Relaxed structures: P63mc GaN(11-20) on R-3 MgTiO3(01-12)

1 cell of GaN(11-20) on 1 of MgTiO3(01-12), with [0001] along [2-1-10]; the film is strained by −1.2% and −2.7% in the plane and +1.3% along its normal. The learned potential PET-MAD placed the film on the substrate, for up to three pairs of terminations. DFT then relaxed up to 6 Å on each side of the interface, with the rest of the substrate held and the rest of the film rigid, and the same atoms of each slab alone.

The interface (24 Ga, 10 Mg, 24 N, 30 O and 10 Ti atoms), relaxed in r2SCAN+rVV10:
98
Lattice="5.0446 0 0 0 5.4458 0 0 0 50.4" pbc="T T F"
O 4.338 3.89 7.018
O 3.439 1.094 7.143
Mg 2.654 2.95 7.448
Ti 4.856 0.079 7.543
O 1.063 1.642 8.014
O 1.584 4.521 8.166
Ti 2.415 0.558 8.897
Mg 0.066 3.153 8.908
O 4.203 5.251 9.266
O 3.238 2.476 9.388
O 1.809 0.663 10.651
O 0.849 3.347 10.788
Ti 2.535 2.595 11.084
Mg 5.041 5.286 11.104
O 3.511 3.998 11.824
O 4.061 1.432 11.91
Mg 2.522 0.131 12.635
Ti 0 2.844 12.641
O 1.681 2.078 12.93
O 0.697 4.775 13.045
O 4.348 2.989 14.37
O 3.364 0.241 14.485
Mg 2.522 2.188 14.779
Ti 0 4.92 14.773
O 0.984 0.886 15.504
O 1.538 3.769 15.602
Mg 0 2.467 16.326
Ti 2.522 5.181 16.332
O 4.203 4.414 16.621
O 3.219 1.666 16.736
O 1.826 5.325 18.061
O 0.842 2.578 18.176
Ti 2.522 1.811 18.465
Mg 0 4.525 18.471
O 3.506 3.214 19.197
O 4.058 0.663 19.299
Ti 5.037 2.07 20.03
Mg 2.533 4.8 20.027
O 1.666 1.302 20.309
O 0.709 3.996 20.411
O 4.339 2.223 21.766
O 3.385 4.904 21.875
Ti 0.042 4.16 22.141
Mg 2.478 1.443 22.157
O 0.971 0.122 22.896
O 1.547 3.046 22.981
Mg 4.976 1.639 23.682
Ti 2.572 4.48 23.757
O 4.334 3.812 24.019
O 3.014 0.897 24.1
N 2.202 3.77 25.601
Ga 2.929 1.906 25.7
Ga 0.29 3.659 25.723
N 4.843 1.868 25.751
Ga 2.84 4.625 27.241
Ga 0.347 0.985 27.291
N 2.268 1.004 27.266
N 4.76 4.611 27.27
Ga 2.862 1.889 28.88
N 4.782 1.873 28.902
Ga 0.326 3.7 28.876
N 2.252 3.722 28.855
Ga 0.332 0.981 30.493
N 2.256 0.993 30.482
Ga 2.851 4.606 30.476
N 4.776 4.596 30.481
Ga 2.851 1.883 32.091
N 4.778 1.875 32.09
Ga 0.33 3.709 32.09
N 2.256 3.716 32.091
Ga 0.33 0.986 33.702
N 2.256 0.993 33.703
Ga 2.851 4.606 33.703
N 4.778 4.598 33.702
Ga 2.851 1.883 35.315
N 4.778 1.875 35.314
Ga 0.33 3.709 35.314
N 2.256 3.716 35.315
Ga 0.33 0.986 36.926
N 2.256 0.993 36.927
Ga 2.851 4.606 36.927
N 4.778 4.598 36.926
Ga 2.851 1.883 38.539
N 4.778 1.875 38.538
Ga 0.33 3.709 38.538
N 2.256 3.716 38.54
Ga 0.336 0.979 40.127
Ga 2.859 4.613 40.128
N 2.264 1.002 40.155
N 4.787 4.588 40.155
Ga 2.854 1.9 41.798
N 4.777 1.871 41.755
Ga 0.333 3.69 41.798
N 2.256 3.719 41.756
Ga 0.453 0.803 43.16
Ga 2.976 4.785 43.162
N 2.252 1.03 43.397
N 4.775 4.56 43.396

The strained slab of P63mc GaN(11-20) alone (24 Ga and 24 N atoms), relaxed in r2SCAN+rVV10:
48
Lattice="5.0446 0 0 0 5.4458 0 0 0 32" pbc="T T F"
N 4.771 1.841 7.117
N 2.248 3.743 7.117
Ga 2.966 2.049 7.334
Ga 0.444 3.535 7.334
Ga 0.324 0.968 8.711
Ga 2.846 4.616 8.711
N 2.246 0.989 8.754
N 4.768 4.595 8.753
Ga 2.852 1.887 10.379
N 4.777 1.863 10.358
Ga 0.329 3.698 10.378
N 2.255 3.721 10.359
Ga 0.324 0.982 11.968
N 2.249 0.989 11.974
Ga 2.847 4.603 11.968
N 4.772 4.596 11.973
Ga 2.847 1.88 13.579
N 4.773 1.872 13.578
Ga 0.325 3.705 13.578
N 2.251 3.713 13.579
Ga 0.325 0.982 15.191
N 2.251 0.99 15.192
Ga 2.847 4.603 15.192
N 4.773 4.595 15.191
Ga 2.847 1.88 16.804
N 4.773 1.872 16.803
Ga 0.325 3.705 16.803
N 2.251 3.713 16.804
Ga 0.325 0.982 18.415
N 2.251 0.99 18.416
Ga 2.847 4.603 18.416
N 4.773 4.595 18.415
Ga 2.847 1.88 20.028
N 4.773 1.872 20.027
Ga 0.325 3.705 20.027
N 2.251 3.713 20.028
Ga 0.332 0.975 21.616
N 2.26 0.998 21.644
Ga 2.854 4.609 21.617
N 4.782 4.585 21.643
N 4.773 1.868 23.244
N 2.251 3.715 23.245
Ga 2.849 1.897 23.287
Ga 0.328 3.687 23.287
Ga 0.448 0.8 24.648
Ga 2.971 4.782 24.651
N 2.248 1.026 24.886
N 4.771 4.556 24.885
